Relaxed surfaces of SnZrBa2O6 (Fm-3m)

Miller indices refer to the conventional cell with roughly a = 8.3 Å. A slab's termination, or an adsorbate's site, needn't be the most stable one. Unless it was free, the lattice is the bulk crystal's, which may come from another functional.

A (100) slab (6 Ba, 18 O, 3 Sn and 3 Zr atoms), relaxed in r2SCAN with the first 10 atoms held:
30
Lattice="5.8911 0 0 0 5.8911 0 0 0 26.2259" pbc="T T F"
Zr 0 0 12.066
O 1.481 1.481 12.066
O 4.41 1.481 12.066
Sn 2.946 2.946 12.066
O 1.481 4.41 12.066
O 4.41 4.41 12.066
Ba 2.946 0 14.148
Ba 0 2.946 14.148
O 2.946 2.946 14.137
O 0 0 14.16
O 1.462 1.462 7.92
O 4.429 1.462 7.92
O 1.462 4.429 7.92
O 4.429 4.429 7.92
Sn 0 0 7.977
Zr 2.946 2.946 7.965
Ba 2.946 0 9.907
Ba 0 2.946 9.907
O 2.946 2.946 9.95
O 0 0 9.994
O 1.465 1.465 16.243
O 4.426 1.465 16.243
O 1.465 4.426 16.243
O 4.426 4.426 16.243
Sn 0 0 16.263
Zr 2.946 2.946 16.272
Ba 2.946 0 18.182
Ba 0 2.946 18.182
O 0 0 18.312
O 2.946 2.946 18.309

A (110) slab (8 Ba, 24 O, 4 Sn and 4 Zr atoms), relaxed in r2SCAN:
40
Lattice="5.8911 0 0 0 8.3313 0 0 0 27.5989" pbc="T T F"
O 4.565 4.166 8.239
O 1.128 0 8.325
Ba 5.807 2.108 9.255
Ba 5.807 6.223 9.255
O 2.896 2.085 9.432
O 2.896 6.246 9.432
Zr 2.662 0 9.47
Sn 3.075 4.166 9.491
O 4.589 0 10.645
O 1.307 4.166 10.561
O 1.64 0 11.149
O 4.247 4.166 11.132
Sn 5.834 0 12.307
O 0.01 2.075 12.319
Zr 0.038 4.166 12.322
O 0.01 6.256 12.319
Ba 2.953 2.077 12.36
Ba 2.953 6.255 12.36
O 4.242 0 13.635
O 1.662 4.166 13.646
O 1.283 0 13.953
O 4.595 4.166 13.964
Ba 5.884 2.089 15.239
Ba 5.884 6.242 15.239
Zr 2.908 0 15.276
O 2.936 2.091 15.28
Sn 3.002 4.166 15.292
O 2.936 6.241 15.28
O 4.59 0 16.467
O 1.305 4.166 16.45
O 1.639 0 17.038
O 4.248 4.166 16.954
Sn 5.762 0 18.108
Zr 0.284 4.166 18.129
O 0.05 2.081 18.167
O 0.05 6.251 18.167
Ba 3.03 2.057 18.344
Ba 3.03 6.274 18.344
O 1.818 4.166 19.274
O 4.272 0 19.36

A (211) slab (12 Ba, 36 O, 6 Sn and 6 Zr atoms), relaxed in r2SCAN:
60
Lattice="5.8911 0 0 0 14.4303 0 0 0 26.0133" pbc="T T F"
O 3.069 8.43 7.503
O 3.045 1.226 7.552
Ba 3.166 6.18 8.642
Ba 2.961 13.392 8.58
Sn 3.039 9.676 8.914
O 0.215 13.482 8.943
Zr 3.046 2.478 8.951
O 5.856 6.297 8.989
O 4.596 3.581 9.495
O 1.568 3.694 9.475
O 1.531 10.776 9.499
O 4.448 10.911 9.473
Zr 0.091 12.103 10.302
O 3.01 1.132 10.423
Sn 0.103 4.867 10.35
Ba 0.087 1.149 10.507
Ba 0.112 8.377 10.519
O 3.085 8.385 10.471
O 4.514 13.233 11.331
O 4.484 5.928 11.423
O 1.573 5.983 11.389
O 1.603 13.173 11.362
O 0.112 3.587 12.028
O 0.091 10.793 12.109
Ba 3.041 3.665 12.218
Zr 3.048 7.165 12.232
Ba 3.043 10.899 12.228
Sn 3.04 14.381 12.196
O 1.58 1.207 12.955
O 4.498 1.213 12.956
O 1.553 8.407 13.058
O 4.526 8.413 13.058
Zr 0.102 2.456 13.781
Ba 0.096 5.955 13.795
Sn 0.094 9.67 13.817
Ba 0.097 13.151 13.785
O 3.037 13.257 13.904
O 3.058 6.033 13.985
O 4.519 3.637 14.624
O 1.539 3.692 14.59
O 1.568 10.818 14.682
O 4.549 10.878 14.651
O 0.14 1.235 15.542
Ba 3.057 1.243 15.494
Ba 3.033 8.471 15.507
O 0.065 8.488 15.591
Sn 3.049 4.753 15.663
Zr 3.036 11.948 15.711
O 4.514 5.926 16.539
O 1.65 6.039 16.518
O 1.503 13.14 16.54
O 4.476 13.274 16.514
O 2.911 3.323 17.025
Zr 0.1 7.142 17.062
O 3.16 10.568 17.07
Sn 0.093 14.374 17.099
Ba 0.221 3.44 17.372
Ba 0.015 10.658 17.433
O 0.123 1.19 18.511
O 0.099 8.394 18.461

A (210) slab (12 Ba, 36 O, 6 Sn and 6 Zr atoms), relaxed in r2SCAN:
60
Lattice="8.3313 0 0 -4.1657 9.3147 0 0 0 26.9776" pbc="T T F"
O 0.066 3.82 8.081
Ba 2.073 8.622 8.095
O 2.28 5.826 8.366
O -2.154 5.54 8.768
O -0.21 0.8 8.903
O 4.418 1.063 8.92
Sn 0.004 5.562 8.886
Zr 4.179 5.707 9.064
Ba 1.89 2.459 9.278
O 0.133 7.445 9.52
Ba 6.383 2.768 9.681
O 4.119 7.362 10.018
O 4.004 4.415 10.505
Zr 4.129 0.064 10.619
Sn 0.005 0.018 10.737
O 2.072 0.034 10.72
O 0.078 4.867 10.792
O 2.08 9.197 10.822
O 0.004 1.938 11.525
Ba -2.019 6.592 11.71
Ba 2.013 6.577 11.736
O 4.18 1.796 11.754
O 6.23 3.788 12.417
Zr 0.017 3.719 12.546
Sn 4.158 3.699 12.513
O -0.073 8.242 12.536
O 2.096 3.733 12.628
O 4.247 8.496 12.625
O 4.186 5.637 13.287
Ba 2.122 0.945 13.488
Ba 6.209 0.918 13.489
O -0.02 5.541 13.691
O 2.07 7.444 14.35
O -0.081 2.682 14.352
O 4.239 2.936 14.441
Zr 4.148 7.458 14.432
Sn 0.008 7.479 14.465
O -2.064 7.389 14.561
O 4.151 0.067 15.224
Ba 2.153 4.6 15.242
Ba 6.184 4.586 15.268
O 4.161 9.239 15.453
Sn -0.005 1.845 16.241
O 2.086 1.98 16.155
O 4.087 6.311 16.186
O 6.259 1.829 16.258
Zr 4.202 1.799 16.358
O 0.162 6.763 16.473
O 0.046 3.816 16.959
Ba -2.217 8.41 17.297
O 4.033 3.733 17.458
Ba 2.275 8.719 17.7
Zr -0.014 5.471 17.913
O 3.914 0.8 18.057
O 0.21 1.063 18.075
Sn 4.162 5.616 18.092
O -2.012 5.637 18.21
O 1.885 5.351 18.611
Ba 2.093 2.555 18.883
O 4.1 7.358 18.896
